Relaxed structures from a DFT study of these cases:
- N on O's site with added F near the interface of amorphous Al2O3 on amorphous InGaZnO4
- N on O's site near the interface of amorphous Al2O3 on amorphous InGaZnO4

They can include metastable forms and reference structures, such as a clean host or a free molecule. Learned potentials proposed many of the starting structures, and made any amorphous part.

A periodic cell (Al52Ga20In20NO157Zn20, charge +2, net moment 1 μB), relaxed in r2SCAN:
270
Lattice="11 0 0 0 11 0 0 0 25.6374" pbc="T T T"
Ga 8.294 3.663 0.279
O 7.568 9.452 0.279
O 0.278 9.892 0.275
In 2.531 3.867 0.478
Zn 6.882 0.215 0.681
Zn 3.56 0.497 0.666
O 5.698 7.15 0.685
Ga 5.76 5.255 0.983
O 8.957 5.274 0.994
In 10.931 6.113 1.093
In 3.543 7.47 1.107
O 1.382 7.681 1.144
In 9.411 9.063 1.107
O 5.904 3.155 1.193
O 3.888 5.252 1.432
O 3.125 2.175 1.635
O 9.015 2.599 1.617
O 3.35 9.768 1.561
Zn 10.922 2.837 1.694
O 0.372 0.925 1.765
Zn 1.478 9.61 1.872
O 0.854 4.453 2.168
O 5.783 0.253 2.347
O 9.693 7.452 2.517
Ga 5.817 2.065 2.627
O 8.805 10.421 2.688
O 6.374 5.419 2.819
Zn 8.484 5.706 2.837
O 4.255 7.658 3.079
Ga 10.392 0.227 3.16
Zn 4.469 4.688 3.297
Ga 2.865 1.96 3.419
In 4.342 9.855 3.417
Zn 8.784 2.765 3.514
O 0.477 9.681 3.565
O 1.167 6.715 3.801
O 4.613 2.758 3.91
O 7.086 1.991 3.997
Ga 1.204 4.843 3.954
In 6.11 7.209 4.004
Ga 10.799 7.915 3.953
O 2.985 0.31 4.13
O 9.274 4.497 4.155
O 1.601 2.903 4.295
O 9.985 1.45 4.423
O 3.08 5.099 4.544
In 7.516 10.865 4.466
Zn 2.982 7.084 4.565
O 6.04 9.29 4.561
O 7.906 6.883 4.98
Zn 1.712 10.161 5.092
O 3.148 8.882 5.236
Ga 5.772 2.321 5.537
Zn 10.953 2.642 5.601
O 4.976 6.747 5.737
O 10.581 7.937 5.742
O 0.606 4.645 5.8
In 8.313 5 5.89
O 8.881 10.149 5.871
O 6.402 0.692 6.116
In 2.599 3.779 6.161
O 6.539 3.919 6.167
In 4.8 8.678 6.522
O 4.134 2.333 6.578
Zn 0.147 6.291 6.647
In 8.656 8.186 6.592
O 0.97 10.478 6.845
Zn 5.307 5.281 6.881
O 1.375 2.262 7.034
O 9.613 2.398 7.165
In 9.92 0.215 7.324
Zn 2.706 0.768 7.306
O 9.266 6.11 7.382
O 6.777 8.749 7.539
O 1.551 7.17 7.634
O 4.13 10.401 7.648
O 3.678 4.647 7.819
Ga 0.94 8.875 7.856
In 6.301 10.896 8.066
Ga 4.322 2.851 8.417
O 10.12 8.918 8.393
O 6.411 5.654 8.504
In 7.972 2.704 8.559
O 4.296 7.781 8.589
O 8.279 0.348 8.694
O 5.949 1.929 8.724
In 0.292 2.873 8.721
Zn 2.888 6.332 8.717
N 7.362 4.83 8.979
O 3.044 1.654 9.185
O 10.884 0.861 9.338
O 1.938 9.548 9.305
Ga 3.772 9.46 9.33
Zn 9.176 5.596 9.352
In 6.274 7.729 9.388
O 9.628 3.675 9.651
O 1.612 4 9.899
O 5.536 9.871 9.91
Zn 1.618 0.267 10.019
Ga 9.835 8.149 10.065
O 4.565 3.501 10.245
O 8.119 7.418 10.22
O 10.654 6.537 10.343
In 9.261 0.37 10.625
Zn 5.916 2.067 10.72
O 2.944 6.403 10.718
O 7.844 1.94 10.778
Ga 2.752 2.816 10.805
Ga 4.26 5.094 11.089
O 5.538 6.389 11.244
O 9.838 9.502 11.329
O 1.944 1.358 11.544
In 1.083 5.433 11.469
O 3.386 9.38 11.587
In 9.133 3.23 11.73
Ga 4.256 7.673 11.944
Zn 5.214 10.369 11.915
Zn 7.594 6.589 11.961
O 3.103 4.149 12.245
O 5.209 1.221 12.26
O 10.945 3.829 12.287
O 7.996 4.8 12.433
O 5.829 8.611 12.381
O 10.024 1.147 12.563
Ga 0.852 1.292 12.986
Ga 9.841 8.96 13.114
Ga 2.338 9.207 13.21
O 8.316 7.874 13.31
O 0.6 8.308 13.291
O 3.267 7.452 13.443
O 0.908 5.627 13.618
Ga 6.001 1.919 13.747
O 5.784 3.784 13.828
O 1.509 10.797 13.837
O 7.824 2.32 13.854
Zn 3.914 4.241 13.967
Ga 6.737 8.668 13.971
Al 0.099 4.119 14.079
Al 7.651 4.183 14.057
O 1.003 2.578 14.244
O 6.562 10.463 14.229
Al 0.742 7.06 14.554
O 9.578 10.011 14.589
In 9.232 1.072 14.796
O 9.434 4.094 14.806
O 3.151 9.34 15.019
O 7.354 5.654 15.059
O 4.092 5.784 15.328
Al 3.659 7.617 15.29
O 5.723 7.724 15.324
O 5.383 1.536 15.486
O 10.248 7.298 15.462
Al 1.964 10.505 15.597
O 3.127 3.5 15.701
Al 6.273 0.039 15.846
O 1.982 6.913 15.753
Al 5.766 5.858 15.897
Al 8.706 6.514 15.902
Al 1.33 2.558 16.031
O 0.711 4.338 16.004
Al 2.407 5.176 16.093
Al 9.87 9.017 16.061
O 2.235 1.079 16.264
O 10.484 1.994 16.317
O 8.224 8.251 16.33
O 0.51 9.712 16.35
O 7.932 0.365 16.37
Al 4.619 2.838 16.465
Al 9.757 3.666 16.634
O 5.721 4.207 16.756
O 5.568 9.813 16.871
Al 6.569 8.28 16.995
O 8.053 2.933 17.226
O 8.929 5.264 17.168
O 3.941 7.733 17.294
O 6.601 6.452 17.45
Al 7.264 4.476 17.608
O 2.748 10.246 17.67
O 2.518 5.268 17.848
Al 7.929 1.298 17.858
Al 4.191 9.366 17.863
O 4.247 2.046 17.96
O 1.513 2.648 18.015
Al 2.615 1.112 18.134
Al 1.002 9.649 18.067
Al 2.735 6.941 18.348
O 10.316 3.581 18.461
O 10.189 9.166 18.53
O 1.382 8.021 18.58
O 6.478 0.651 18.651
Al 10.906 1.882 18.735
Al 1.16 4.371 18.656
O 0.884 0.276 18.824
O 9.354 0.931 18.816
O 6.811 8.576 18.755
O 0.129 5.811 18.885
Al 9.464 5.114 19.224
Al 7.228 6.854 19.199
O 7.488 4.805 19.337
Al 10.707 7.506 19.294
O 8.964 6.896 19.383
Al 5.097 1.591 19.488
O 4.564 9.393 19.642
Al 9.488 10.367 19.653
Al 6.39 10.04 19.806
O 3.325 0.941 19.89
O 3.474 6.779 19.948
O 1.901 4.277 20.343
O 5.969 6.445 20.392
O 0.479 1.966 20.473
O 5.989 2.861 20.459
O 8.002 10.268 20.52
Al 1.001 0.23 20.727
Al 6.17 4.671 20.794
Al 4.853 7.814 20.757
O 5.562 0.411 20.883
O 9.803 4.726 20.938
O 2.093 9.787 20.856
Al 3.767 10.53 20.946
O 0.128 7.515 21.02
Al 2.969 5.515 21.068
O 10.469 10.394 21.075
Al 1.339 3.042 21.5
O 6.208 8.845 21.469
O 4.391 4.615 21.655
Al 6.598 1.702 21.814
Al 0.068 5.813 21.827
Al 1.687 8.198 21.788
O 3.627 8.237 22.036
Al 7.619 9.652 22.134
O 8.276 2.342 22.225
O 1.835 6.298 22.168
O 7.218 4.866 22.294
Al 8.9 4.189 22.381
O 1.016 0.497 22.535
O 2.715 2.483 22.527
O 0.445 3.99 22.649
O 3.877 10.945 22.762
Al 4.16 3.411 22.939
Al 10.632 10.252 22.87
O 7.008 0.125 23.022
O 9.075 9.083 22.983
O 5.619 2.426 23.134
O 9.791 5.946 23.096
Al 2.482 0.87 23.322
O 0.795 8.884 23.293
Al 6.604 5.754 23.698
O 5.041 6.423 23.663
Al 4.15 7.888 23.661
Al 5.362 10.808 23.73
Al 8.69 1.674 23.837
Al 9.279 7.47 23.764
O 10.011 0.516 24.188
O 9.322 3.507 24.19
O 7.587 7.159 24.215
Al 0.098 3.908 24.338
O 5.364 9.111 24.272
O 4.073 3.487 24.716
O 2.831 8.001 24.792
O 2.14 0.533 24.978
Al 5.718 2.612 25.023
Al 1.047 8.393 25.026
O 6.689 4.565 25.066
O 5.194 0.791 25.215
O 7.504 1.92 25.157
O 1.03 5.124 25.195
O 10.269 7.665 25.229
Al 6.556 8.201 25.222
O 0.582 2.569 25.39
Al 0.435 0.723 25.529

A periodic cell (Al52Ga20In20NO157Zn20, charge +3, net moment 2 μB), relaxed in r2SCAN:
270
Lattice="11 0 0 0 11 0 0 0 25.6374" pbc="T T T"
O 7.516 9.448 0.242
Ga 8.283 3.684 0.317
O 0.274 9.883 0.278
In 2.512 3.854 0.445
Zn 6.909 0.233 0.635
Zn 3.534 0.474 0.667
O 5.69 7.151 0.724
Ga 5.757 5.261 1.008
In 9.371 9.062 1.004
O 5.854 3.185 1.146
In 3.548 7.439 1.075
O 8.934 5.258 1.166
In 10.911 6.099 1.154
O 1.368 7.654 1.168
O 3.861 5.236 1.39
O 3.079 2.155 1.648
Zn 10.915 2.877 1.62
O 3.324 9.753 1.622
O 9.02 2.591 1.665
O 0.413 0.964 1.778
Zn 1.438 9.556 1.865
O 0.915 4.421 2.171
O 5.829 0.286 2.379
O 8.787 10.578 2.447
O 9.55 7.562 2.53
Ga 5.787 2.127 2.567
O 6.292 5.37 2.888
Zn 8.447 5.787 2.998
Ga 10.355 0.258 3.071
O 4.149 7.491 3.112
Zn 4.304 4.746 3.27
Ga 2.758 1.978 3.421
Zn 8.79 2.831 3.55
In 4.25 9.736 3.486
O 0.381 9.698 3.551
O 4.526 2.763 3.849
O 0.828 6.652 3.787
O 7.077 2.105 3.925
Ga 0.888 4.779 4.027
Ga 10.588 7.999 3.995
In 7.302 10.762 4.004
O 9.742 4.433 4.099
O 2.97 0.345 4.196
In 5.998 7.049 4.209
Zn 2.648 7.076 4.256
O 6.056 9.113 4.251
O 1.536 2.948 4.408
O 10.034 1.285 4.599
O 2.952 5.161 4.572
O 7.987 6.546 4.943
Zn 1.632 10.196 5.033
O 2.929 8.787 5.11
Ga 5.54 2.14 5.36
O 8.59 9.843 5.403
Zn 0.194 2.484 5.731
O 6.323 0.572 5.78
O 6.407 3.927 5.78
O 10.499 8.069 5.822
O 0.62 4.937 6.076
In 9.24 4.9 6.054
O 5.066 6.832 6.111
In 2.709 4.031 6.321
In 9.722 0.163 6.44
O 4.118 2.34 6.544
In 8.455 8.017 6.487
O 0.803 10.71 6.723
N 6.993 4.318 6.813
Zn 0.436 6.703 6.808
In 3.915 8.355 6.897
O 9.64 2.936 6.956
Zn 2.787 0.94 7.15
O 1.482 2.501 7.22
O 4.104 10.408 7.347
Zn 5.467 5.718 7.57
O 9.301 6.299 7.584
O 1.804 7.787 7.667
In 6.368 10.78 7.659
O 7.023 8.749 7.817
O 3.974 4.539 7.921
Ga 0.885 9.39 8.046
O 8.474 0.413 8.065
O 6.144 1.977 8.534
In 8.157 2.49 8.492
Ga 4.443 2.79 8.515
In 0.209 3.221 8.806
O 10.207 9.18 8.773
O 4.318 8.299 9.012
O 3.409 1.256 9.107
Zn 8.402 5.644 9.252
O 6.254 5.946 9.319
Ga 3.918 10.209 9.28
O 10.937 1.242 9.432
O 2.038 9.874 9.423
O 9.265 3.93 9.537
Zn 2.38 7.526 9.591
O 5.753 10.454 9.746
In 6.407 8.203 9.768
Zn 1.67 0.697 10.029
O 1.687 4.007 9.985
In 9.463 10.976 10.071
O 4.598 3.457 10.344
Ga 10.095 7.996 10.261
O 0.587 6.968 10.39
O 8.384 7.234 10.365
Zn 6.123 1.308 10.521
O 8.096 1.527 10.516
Ga 4.923 5.273 10.522
O 3.439 6.429 10.72
Ga 2.906 3.091 11.152
O 9.854 9.45 11.409
O 2.178 1.499 11.652
In 1.177 5.356 11.659
In 9.139 2.812 11.836
O 3.459 9.383 11.798
O 5.978 8.547 11.941
Ga 4.317 7.556 12
O 5.578 5.988 12.117
O 5.24 1.254 12.193
O 10.92 3.709 12.242
Zn 7.672 6.374 12.156
O 8.124 4.564 12.385
O 2.885 4.331 12.477
Zn 5.007 10.374 12.47
O 10.128 1.044 12.712
Ga 0.954 1.289 13.008
Ga 9.868 9.048 13.223
O 8.368 7.847 13.297
Ga 2.322 9.124 13.291
O 0.583 8.3 13.435
Zn 4.345 4.939 13.505
O 3.294 7.365 13.48
Ga 5.936 2.054 13.666
O 7.805 2.195 13.683
O 0.54 5.655 13.656
Ga 6.748 8.505 13.837
O 1.584 10.78 13.841
O 5.884 3.854 13.987
Al 0.05 4.021 14.08
Al 7.74 4.096 14.058
O 6.255 10.248 14.068
O 0.986 2.533 14.305
Al 0.639 7.023 14.69
O 9.542 9.996 14.726
In 9.317 1.103 14.813
O 9.416 3.789 14.833
O 7.485 5.637 15.008
O 3.174 9.277 15.053
O 5.748 7.654 15.218
O 5.31 1.49 15.343
O 4.154 5.739 15.349
Al 3.672 7.552 15.323
Al 1.997 10.482 15.593
O 2.006 6.81 15.727
O 10.231 7.285 15.69
Al 6.171 10.978 15.687
O 3.083 3.446 15.796
Al 5.855 5.745 15.835
O 0.666 4.294 16.038
Al 1.421 2.547 16.061
Al 2.457 5.085 16.083
Al 8.649 6.542 16.066
O 7.806 0.375 16.214
Al 9.872 9.021 16.243
O 2.282 1.033 16.277
O 8.18 8.293 16.35
O 0.571 9.677 16.336
Al 4.606 2.806 16.392
O 10.551 1.898 16.461
Al 9.82 3.593 16.67
O 5.771 4.137 16.743
O 5.543 9.783 16.8
Al 6.527 8.261 16.949
O 8.086 2.832 17.247
O 8.929 5.165 17.181
O 3.966 7.698 17.292
O 6.665 6.429 17.361
Al 7.287 4.341 17.624
O 2.786 10.219 17.703
Al 7.894 1.18 17.784
O 2.522 5.235 17.849
O 4.321 1.984 17.911
Al 4.22 9.334 17.869
O 1.552 2.602 18.04
Al 1.063 9.623 18.039
Al 2.669 1.095 18.122
Al 2.739 6.9 18.334
O 10.153 9.117 18.389
O 10.334 3.533 18.488
Al 10.896 1.801 18.627
Al 1.164 4.32 18.643
O 1.383 7.99 18.565
O 6.485 0.556 18.654
O 9.329 0.823 18.738
O 6.739 8.526 18.728
O 0.874 0.211 18.816
O 0.131 5.771 18.871
Al 9.466 5.076 19.189
Al 7.209 6.809 19.154
Al 10.707 7.46 19.234
O 7.467 4.779 19.327
O 8.953 6.872 19.302
Al 5.128 1.553 19.463
Al 9.481 10.293 19.603
O 4.559 9.368 19.656
Al 6.386 9.998 19.8
O 3.357 0.936 19.873
O 3.457 6.754 19.945
O 1.873 4.246 20.348
O 0.444 1.912 20.433
O 5.957 6.417 20.368
O 5.996 2.832 20.457
O 8.008 10.173 20.503
Al 0.97 0.196 20.698
Al 4.84 7.785 20.749
Al 6.162 4.647 20.783
O 5.578 0.383 20.889
O 9.765 4.737 20.918
O 2.096 9.779 20.86
Al 3.768 10.528 20.93
O 0.109 7.505 20.974
O 10.461 10.316 21.035
Al 2.944 5.485 21.057
Al 1.282 2.997 21.469
O 6.188 8.804 21.494
O 4.377 4.599 21.656
Al 6.599 1.681 21.812
Al 0.038 5.807 21.78
Al 1.672 8.174 21.758
O 3.601 8.186 22.032
Al 7.603 9.622 22.132
O 1.796 6.267 22.153
O 8.275 2.337 22.251
O 7.205 4.849 22.296
Al 8.899 4.182 22.372
O 0.972 0.464 22.525
O 2.671 2.458 22.513
O 0.366 3.931 22.626
Al 10.611 10.216 22.84
O 3.861 10.931 22.754
Al 4.13 3.372 22.909
O 7.001 0.101 23.03
O 9.065 9.068 22.992
O 5.603 2.401 23.129
O 9.786 5.928 23.087
Al 2.45 0.84 23.296
O 0.771 8.846 23.282
Al 6.599 5.742 23.697
O 5.038 6.42 23.721
Al 4.125 7.871 23.652
Al 5.344 10.793 23.724
Al 9.271 7.449 23.752
Al 8.688 1.679 23.861
O 9.995 0.502 24.208
O 9.298 3.514 24.246
O 7.582 7.148 24.22
Al 0.074 3.913 24.322
O 5.317 9.1 24.281
O 4.049 3.465 24.691
O 2.807 7.985 24.798
O 2.134 0.511 24.966
Al 5.692 2.599 24.998
Al 1.027 8.36 25.011
O 6.716 4.59 25.093
O 5.177 0.776 25.228
O 7.491 1.921 25.181
O 0.98 5.125 25.211
O 10.259 7.632 25.232
Al 6.515 8.178 25.207
O 0.584 2.561 25.363
Al 0.431 0.713 25.501

A periodic cell (Al52Ga20In20NO157Zn20, charge +1), relaxed in r2SCAN:
270
Lattice="11 0 0 0 11 0 0 0 25.6374" pbc="T T T"
O 7.544 9.51 0.239
O 0.309 9.919 0.243
Ga 8.311 3.735 0.321
In 2.536 3.91 0.493
Zn 3.569 0.564 0.728
O 5.713 7.188 0.698
Zn 6.991 0.306 0.764
Ga 5.785 5.302 1.033
In 9.404 9.12 1.003
O 8.965 5.321 1.114
In 3.589 7.513 1.097
O 5.903 3.253 1.185
In 10.955 6.151 1.197
O 1.411 7.719 1.157
O 3.891 5.301 1.417
Zn 10.954 2.9 1.625
O 0.404 0.982 1.728
O 3.109 2.222 1.701
O 9.047 2.647 1.662
O 3.379 9.823 1.654
Zn 1.479 9.639 1.848
O 0.943 4.45 2.165
O 8.765 10.636 2.435
O 5.952 0.467 2.482
O 9.574 7.611 2.502
Ga 5.889 2.306 2.701
O 6.34 5.481 2.895
Zn 8.439 5.865 2.946
Ga 10.35 0.308 3.053
O 4.188 7.557 3.13
Zn 4.325 4.857 3.323
Ga 2.875 2.066 3.5
O 0.384 9.745 3.498
Zn 8.918 2.892 3.571
In 4.244 9.804 3.564
O 0.86 6.693 3.69
O 4.584 2.913 3.934
O 9.753 4.596 4.042
Ga 0.896 4.831 4.04
Ga 10.621 8.032 3.974
O 7.14 2.44 4.058
In 7.34 10.874 4.111
O 2.963 0.397 4.217
Zn 2.662 7.125 4.268
In 6.036 7.158 4.268
O 6.067 9.234 4.303
O 1.563 2.995 4.378
O 10.054 1.403 4.498
O 2.937 5.221 4.603
O 8.014 6.741 4.939
Zn 1.585 10.24 5.023
O 2.902 8.841 5.103
O 8.713 9.987 5.44
Ga 5.748 2.467 5.553
Zn 0.252 2.607 5.727
O 6.431 0.776 5.837
O 10.6 8.098 5.782
In 9.004 5.024 5.939
O 0.599 4.878 6.028
O 4.971 6.831 6.054
In 2.704 4.064 6.359
O 6.289 4.082 6.412
In 9.733 0.394 6.522
O 4.124 2.374 6.555
In 8.611 8.183 6.586
O 0.809 10.731 6.724
Zn 0.355 6.618 6.851
In 3.849 8.315 6.912
Zn 2.804 0.926 7.098
O 9.864 2.442 7.076
O 1.564 2.493 7.233
N 7.558 4.162 7.177
O 4.11 10.379 7.313
Zn 5.391 5.551 7.398
O 9.438 6.378 7.541
O 1.772 7.731 7.619
In 6.314 10.793 7.648
O 6.957 8.743 7.732
Ga 0.819 9.335 7.948
O 8.376 0.328 8.146
O 3.835 4.543 8.056
In 8.07 2.481 8.419
Ga 4.368 2.739 8.517
O 6.027 1.868 8.591
O 10.112 9.06 8.607
In 0.194 3.038 8.807
Zn 8.197 5.467 8.909
O 4.236 8.277 9.019
O 3.341 1.15 9.12
O 6.046 5.959 9.203
Ga 3.88 10.191 9.251
O 1.973 9.753 9.379
O 10.927 1.094 9.546
O 9.304 3.852 9.533
Zn 2.257 7.596 9.601
In 6.327 8.127 9.659
O 5.707 10.37 9.78
O 1.647 3.877 10.003
In 9.334 10.927 10.048
Zn 1.648 0.542 10.098
Ga 9.953 7.854 10.074
O 8.259 7.072 10.187
O 4.531 3.401 10.348
O 0.483 6.914 10.341
Ga 4.723 5.255 10.35
Zn 6.07 1.282 10.51
O 8.032 1.516 10.536
O 3.249 6.403 10.725
Ga 2.868 3.003 11.174
O 9.739 9.316 11.271
In 1.172 5.311 11.577
O 2.184 1.397 11.694
In 9.143 2.851 11.693
O 3.408 9.358 11.791
O 5.918 8.479 11.934
O 5.469 5.924 11.976
Zn 7.57 6.292 11.975
Ga 4.247 7.505 11.954
O 5.219 1.212 12.207
O 10.915 3.671 12.224
O 8.107 4.536 12.379
Zn 5.02 10.321 12.388
O 2.846 4.26 12.487
O 10.099 1.042 12.699
Ga 0.918 1.249 13.011
Ga 9.813 8.928 13.077
O 8.314 7.742 13.208
Ga 2.303 9.117 13.294
Zn 4.346 4.9 13.429
O 0.564 8.266 13.381
O 3.284 7.355 13.483
O 0.582 5.6 13.613
Ga 5.924 2.03 13.66
O 7.782 2.178 13.72
Ga 6.707 8.434 13.765
O 1.527 10.742 13.883
O 5.865 3.835 13.989
Al 0.044 3.984 14.027
Al 7.742 4.059 14.04
O 6.256 10.187 14.05
O 0.982 2.507 14.303
Al 0.657 6.975 14.618
O 9.498 9.934 14.562
In 9.307 1.069 14.753
O 9.428 3.796 14.822
O 7.469 5.582 15.022
O 3.123 9.238 15.079
O 5.749 7.615 15.213
O 4.139 5.701 15.329
Al 3.657 7.515 15.311
O 5.323 1.451 15.354
O 10.216 7.237 15.578
Al 1.95 10.441 15.628
O 1.986 6.776 15.713
Al 6.19 10.932 15.657
O 3.078 3.404 15.813
Al 5.837 5.701 15.825
Al 8.656 6.489 16.031
Al 9.842 8.977 16.028
Al 1.407 2.518 16.057
O 0.668 4.264 16.063
Al 2.454 5.051 16.07
O 7.835 0.31 16.204
O 2.252 0.998 16.296
O 8.203 8.248 16.345
O 10.537 1.87 16.442
Al 4.604 2.763 16.397
O 0.473 9.669 16.365
Al 9.83 3.572 16.65
O 5.757 4.104 16.762
O 5.542 9.757 16.791
Al 6.532 8.229 16.93
O 8.086 2.804 17.228
O 8.938 5.145 17.181
O 3.966 7.671 17.282
O 6.658 6.401 17.361
Al 7.293 4.317 17.614
O 2.74 10.169 17.698
Al 7.916 1.148 17.763
O 2.528 5.217 17.843
Al 4.201 9.315 17.847
O 4.309 1.937 17.917
Al 2.645 1.058 18.136
O 1.546 2.582 18.054
Al 0.991 9.589 18.08
Al 2.745 6.88 18.33
O 10.328 3.514 18.491
O 6.502 0.541 18.648
Al 1.17 4.307 18.637
O 1.386 7.953 18.562
O 10.204 9.101 18.58
Al 10.9 1.794 18.652
O 6.763 8.511 18.713
O 0.883 0.211 18.841
O 9.336 0.817 18.757
O 0.135 5.748 18.906
Al 7.217 6.792 19.14
Al 9.47 5.047 19.208
O 7.474 4.74 19.325
O 8.955 6.833 19.327
Al 10.707 7.445 19.278
Al 5.131 1.524 19.466
O 4.569 9.354 19.637
Al 9.494 10.31 19.668
Al 6.4 9.98 19.788
O 3.352 0.904 19.89
O 3.474 6.745 19.942
O 1.905 4.242 20.343
O 5.966 6.399 20.35
O 0.464 1.924 20.461
O 5.989 2.811 20.469
O 8.005 10.184 20.525
Al 0.994 0.208 20.729
Al 4.857 7.774 20.739
Al 6.169 4.633 20.781
O 5.581 0.361 20.884
O 9.778 4.712 20.945
O 2.093 9.77 20.872
O 0.114 7.489 21.012
Al 3.782 10.495 20.952
Al 2.966 5.482 21.058
O 10.46 10.385 21.1
Al 1.323 3.009 21.483
O 6.211 8.781 21.48
O 4.396 4.596 21.662
Al 6.596 1.665 21.829
Al 0.065 5.789 21.806
Al 1.68 8.175 21.773
O 3.628 8.222 22.021
Al 7.601 9.623 22.148
O 1.835 6.282 22.156
O 8.269 2.346 22.262
O 7.205 4.865 22.299
Al 8.883 4.188 22.387
O 2.711 2.47 22.525
O 1.022 0.474 22.559
O 0.451 3.985 22.639
O 3.894 10.939 22.781
Al 4.158 3.392 22.941
Al 10.63 10.244 22.881
O 6.998 0.11 23.032
O 9.075 9.087 23.01
O 9.804 5.938 23.105
O 5.616 2.401 23.157
Al 2.496 0.863 23.323
O 0.789 8.857 23.288
Al 4.157 7.904 23.645
Al 6.609 5.773 23.699
O 5.045 6.438 23.676
Al 9.299 7.466 23.767
Al 5.367 10.832 23.782
Al 8.711 1.717 23.875
O 10.016 0.538 24.21
O 9.329 3.541 24.221
O 7.598 7.179 24.217
Al 0.106 3.972 24.329
O 5.354 9.123 24.278
O 4.075 3.494 24.722
O 2.848 8.03 24.796
O 2.184 0.564 24.997
Al 5.723 2.629 25.043
Al 1.06 8.385 25.02
O 6.731 4.623 25.088
O 7.521 1.964 25.196
O 1.009 5.18 25.223
O 10.286 7.666 25.24
Al 6.558 8.228 25.217
O 5.22 0.808 25.284
O 0.612 2.607 25.348
Al 0.465 0.758 25.498
